Relaxed crystal structures

Ag2HgGeSe4 (Pmn21), relaxed in r2SCAN+D4:
{"group": "Pmn2_1", "cell": {"a": 8.18, "b": 7.345, "c": 6.969}, "sites": [["Ag", "4b", 0.2588, 0.3184, 0.003], ["Hg", "2a", 0, 0.858, -0.0294], ["Ge", "2a", 0, 0.173, 0.4807], ["Se", "2a", 0, 0.1876, 0.8216], ["Se", "2a", 0, 0.8732, 0.3602], ["Se", "4b", 0.2333, 0.3394, 0.3741]]}

AgHg2AsI2 (I-42d), relaxed in r2SCAN+D4:
{"group": "I-42d", "cell": {"a": 8.826, "c": 10.153}, "sites": [["As", "4a", 0, 0, 0], ["Ag", "4b", 0, 0, 0.5], ["Hg", "8d", 0.9822, 0.25, 0.125], ["I", "8d", 0.3671, 0.25, 0.125]]}

AgHg2PBr2 (I-42d), relaxed in r2SCAN+D4:
{"group": "I-42d", "cell": {"a": 8.399, "c": 9.682}, "sites": [["P", "4a", 0, 0, 0], ["Ag", "4b", 0, 0, 0.5], ["Hg", "8d", 0.9866, 0.25, 0.125], ["Br", "8d", 0.369, 0.25, 0.125]]}

AgHg2AsCl2 (I-42d), relaxed in r2SCAN+D4:
{"group": "I-42d", "cell": {"a": 8.47, "c": 9.549}, "sites": [["As", "4a", 0, 0, 0], ["Ag", "4b", 0, 0, 0.5], ["Hg", "8d", 0.9657, 0.25, 0.125], ["Cl", "8d", 0.3788, 0.25, 0.125]]}

AgHgAlSe3 (C2221), relaxed in r2SCAN+D4:
{"group": "C222_1", "cell": {"a": 17.118, "b": 5.946, "c": 5.981}, "sites": [["Hg", "4a", 0.1924, 0, 0], ["Ag", "4a", 0.5876, 0, 0], ["Al", "4a", 0.9217, 0, 0], ["Se", "4b", 0, 0.2203, 0.25], ["Se", "8c", 0.1623, 0.265, 0.6859]]}

AgHg2AlSe4 (I-42m), relaxed in r2SCAN+D4:
{"group": "I-42m", "cell": {"a": 6.071, "c": 11.581}, "sites": [["Ag", "2a", 0, 0, 0], ["Hg", "4d", 0, 0.5, 0.25], ["Al", "2b", 0, 0, 0.5], ["Se", "8i", 0.2326, 0.2326, 0.3857]]}

AgHgGaSe3 (C2221), relaxed in r2SCAN+D4:
{"group": "C222_1", "cell": {"a": 17.25, "b": 5.908, "c": 6.009}, "sites": [["Hg", "4a", 0.1918, 0, 0], ["Ag", "4a", 0.5892, 0, 0], ["Ga", "4a", 0.9226, 0, 0], ["Se", "4b", 0, 0.2277, 0.25], ["Se", "8c", 0.1629, 0.2656, 0.6868]]}
